Relaxed surfaces of GeTc6V (P-6m2)

Miller indices refer to the conventional cell with roughly a = 5.4 Å, c = 4.4 Å. A slab's termination, or an adsorbate's site, needn't be the most stable one. Unless it was free, the lattice is the bulk crystal's, which may come from another functional.

A (0001) slab (3 Ge, 18 Tc and 3 V atoms), relaxed in r2SCAN with the first 8 atoms held:
24
Lattice="5.4187 0 0 -2.7093 4.6927 0 0 0 25.6186" pbc="T T F"
Ge 0 0 11.703
Tc 2.709 0.012 11.703
Tc 1.365 2.34 11.703
Tc 4.053 2.34 11.703
Tc 0 1.544 13.915
V 2.709 1.564 13.915
Tc -1.372 3.921 13.915
Tc 1.372 3.921 13.915
Ge 0 0 7.085
Tc -1.353 2.347 7.418
Tc 1.353 2.347 7.418
Tc 0 4.691 7.418
V 2.709 1.564 9.446
Tc 0 1.524 9.479
Tc -1.39 3.931 9.479
Tc 1.39 3.931 9.479
Ge 0 0 16.113
Tc 2.709 0.033 16.133
Tc 1.383 2.33 16.133
Tc 4.035 2.33 16.133
Tc 0 1.599 18.25
Tc -1.325 3.893 18.25
Tc 1.325 3.893 18.25
V 2.709 1.564 18.451

A (10-10) slab (3 Ge, 18 Tc and 3 V atoms), relaxed in r2SCAN with the first 8 atoms held:
24
Lattice="4.4234 0 0 0 5.4187 0 0 0 27.1061" pbc="T T F"
Tc 0 0 11.973
Ge 0 2.709 11.985
Tc 2.212 1.372 12.757
Tc 2.212 4.047 12.757
Tc 0 1.365 14.337
Tc 0 4.053 14.337
Tc 2.212 0 15.133
V 2.212 2.709 15.113
Ge 0 0 7.283
Tc 0 2.709 7.423
Tc 2.212 1.326 8.06
Tc 2.212 4.092 8.06
Tc 0 1.34 9.644
Tc 0 4.078 9.644
V 2.212 0 10.428
Tc 2.212 2.709 10.37
Ge 0 0 16.665
Tc 0 2.709 16.744
Tc 2.212 1.338 17.472
Tc 2.212 4.08 17.472
Tc 0 1.351 19.089
Tc 0 4.067 19.089
Tc 2.212 2.709 19.639
V 2.212 0 19.745

A (11-20) slab (4 Ge, 24 Tc and 4 V atoms), relaxed in r2SCAN with the first 12 atoms held:
32
Lattice="4.4234 0 0 0 9.3855 0 0 0 25.4319" pbc="T T F"
Ge 0 0 11.361
V 2.212 3.128 11.361
Tc 0 4.68 11.361
Tc 2.212 7.841 11.361
Tc 2.212 0.772 12.699
Tc 0 2.352 12.705
Tc 2.212 5.465 12.733
Tc 0 7.045 12.727
Tc 2.212 3.148 14.071
Ge 0 4.693 14.071
V 2.212 7.821 14.071
Tc 0 9.373 14.071
Tc 0 2.225 7.447
Tc 2.212 0.872 7.484
Tc 2.212 3.171 8.559
Ge 0 4.705 8.61
Tc 0 9.379 8.682
V 2.212 7.845 8.91
Tc 2.212 5.302 9.906
Tc 0 6.997 9.901
Tc 2.212 0.899 10.025
Tc 0 2.375 10.004
Tc 2.212 5.592 15.407
Tc 0 7.067 15.428
Tc 2.212 0.61 15.526
Tc 0 2.304 15.531
V 2.212 3.153 16.522
Tc 0 4.686 16.75
Ge 0 0.012 16.822
Tc 2.212 7.863 16.873
Tc 2.212 5.565 17.948
Tc 0 6.918 17.985

A (10-13) slab (8 Ge, 48 Tc and 8 V atoms), relaxed in r2SCAN with the first 24 atoms held:
64
Lattice="5.4187 0 0 2.7093 14.7568 0 0 0 25.5838" pbc="T T F"
Tc 2.709 6.613 10.806
V 5.419 6.632 10.8
Tc 4.053 12.512 11.27
Tc 6.784 12.512 11.27
Tc 1.372 4.403 11.5
Tc 4.047 4.403 11.5
Tc 2.709 10.292 11.968
Ge 5.419 10.28 11.972
Tc 5.419 2.136 12.212
V 2.709 2.155 12.206
Tc 4.075 8.035 12.677
Tc 6.763 8.035 12.677
Tc 4.047 14.683 12.907
Tc 6.791 14.683 12.907
Ge 2.709 5.803 13.379
Tc 5.419 5.815 13.375
V 2.709 12.435 13.613
Tc 5.419 12.416 13.619
Tc 1.365 3.559 14.084
Tc 4.053 3.559 14.084
Tc 4.081 10.206 14.313
Tc 6.756 10.206 14.313
Tc 2.709 1.338 14.782
Ge 5.419 1.326 14.785
Tc 1.382 2.885 7.499
Tc 4.036 2.885 7.499
Ge 5.419 8.938 7.736
V 2.709 0.61 7.946
Tc 2.709 9.283 8.006
Tc 5.419 0.891 8.094
Tc 1.355 6.847 8.639
Tc 4.064 6.847 8.639
Tc 4.047 13.372 8.743
Tc 6.79 13.372 8.743
Tc 5.419 4.528 9.029
Ge 2.709 4.58 9.022
Tc 5.419 11.269 9.069
V 2.709 11.103 9.334
Tc 1.37 2.233 9.892
Tc 4.048 2.233 9.892
Tc 4.138 8.928 10.131
Tc 6.699 8.928 10.131
Tc 2.709 0.047 10.552
Ge 2.709 14.734 10.605
Tc 2.709 7.91 15.045
V 5.419 7.986 15.059
Tc 4.067 13.815 15.536
Tc 6.771 13.815 15.536
Tc 1.394 5.724 15.723
Tc 4.025 5.724 15.723
Tc 2.709 11.463 16.149
Ge 5.419 11.651 16.417
V 2.709 3.453 16.521
Tc 5.419 3.485 16.54
Tc 4.08 9.331 16.77
Tc 6.757 9.331 16.77
Tc 1.308 1.222 17.084
Tc 4.11 1.222 17.084
Tc 5.419 7.067 17.449
V 2.709 13.594 17.472
Ge 2.709 7.263 17.765
Tc 5.419 14.2 17.832
Tc 1.351 4.916 18.072
Tc 4.068 4.916 18.072
